Relaxed point defects in Cu2WMoO8 (P1)

Each is one defect in a periodic cell, named by the atoms that it adds and removes. Nearby atoms may have rearranged, and its site needn't be the most stable one. Unless it was free, the lattice is the bulk crystal's, which may come from another functional.

One O vacancy (Cu16Mo8O63W8, net moment 0.9 μB), relaxed in r2SCAN:
95
Lattice="-8.5701 5.8139 -0.0049 -0.3738 -5.5763 -9.7171 -1.032 -0.4627 19.4344" pbc="T T T"
O -1.43 -4.925 -6.925
O -5.858 -1.862 -6.924
Cu -2.517 -3.578 -6.097
Mo -4.698 -0.859 -6.073
O -3.515 -2.071 -5.322
O -8.078 0.641 -5.071
O -5.579 -0.399 -4.6
O -1.569 -3.47 -4.392
Cu -2.493 -1.887 -3.651
W -9.007 1.09 -3.601
O -3.669 -0.622 -2.769
O -7.836 2.134 -2.766
O -1.687 -5.05 -2.068
O -1.384 -1.979 -2.077
O -5.528 0.756 -2.084
O -6.098 -1.988 -2.044
Cu -2.802 -3.776 -1.192
Mo -4.915 -0.978 -1.224
Mo -0.225 -0.985 -1.209
Cu -6.731 2.009 -1.197
O -3.744 -2.187 -0.513
O -7.645 3.614 -0.448
O -3.591 0.58 -0.251
O -8.29 0.505 -0.224
O -5.778 -0.483 0.283
O -1.13 -0.518 0.267
O -1.763 -3.637 0.442
O -5.641 2.306 0.432
Cu -2.585 -2.02 1.134
W -4.564 1.054 1.194
Cu -6.646 3.808 1.237
W -9.199 0.967 1.268
O -3.796 -0.813 2
O -8.021 2.014 2.087
O -3.355 1.962 2.123
O -7.799 5.064 2.112
O -5.736 0.619 2.715
O -1.882 -5.16 2.798
O -1.606 -2.144 2.82
O -6.358 -1.996 2.942
Mo -4.911 -1.13 3.387
Cu -3.088 -3.919 3.697
Mo -0.473 -1.117 3.671
Cu -6.954 1.866 3.689
O -7.885 3.505 4.435
O -4.056 -2.339 4.458
O -4.372 0.163 4.737
O -8.472 0.406 4.696
O -1.43 -0.6 5.101
O -2.047 -3.712 5.371
O -5.967 2.065 5.402
Cu -3.043 -2.141 6.12
W -9.476 0.872 6.132
Cu -6.896 3.669 6.119
W -4.855 0.926 6.332
O -3.535 1.917 6.924
O -4.282 -0.858 6.997
O -8.34 1.909 7.018
O -8.061 4.947 6.959
O -2.178 -5.277 7.661
O -6.647 -2.192 7.653
O -1.93 -2.195 7.686
O -6.112 0.564 7.675
Mo -0.735 -1.22 8.528
Cu -3.363 -4.045 8.552
Mo -5.466 -1.274 8.569
Cu -7.281 1.807 8.625
O -4.328 -2.473 9.312
O -8.161 3.394 9.299
O -8.846 0.3 9.515
O -4.152 0.289 9.479
O -6.382 -0.754 9.996
O -1.625 -0.734 10
O -2.343 -3.83 10.213
O -6.187 1.982 10.248
Cu -3.261 -2.236 10.958
W -9.762 0.755 11
W -5.013 0.758 11.001
Cu -7.111 3.553 11.001
O -4.44 -0.961 11.826
O -8.585 1.781 11.837
O -3.855 1.823 11.813
O -8.258 4.831 11.839
O -2.139 -2.325 12.528
O -6.287 0.427 12.515
Mo -0.964 -1.32 13.362
Cu -7.462 1.689 13.4
O -8.401 3.259 14.141
O -4.367 0.207 14.362
O -1.844 -0.826 14.838
O -6.454 1.869 15.075
W -5.277 0.644 15.848
Cu -7.498 3.329 15.87
O -4.109 1.67 16.701
O -8.552 4.704 16.695
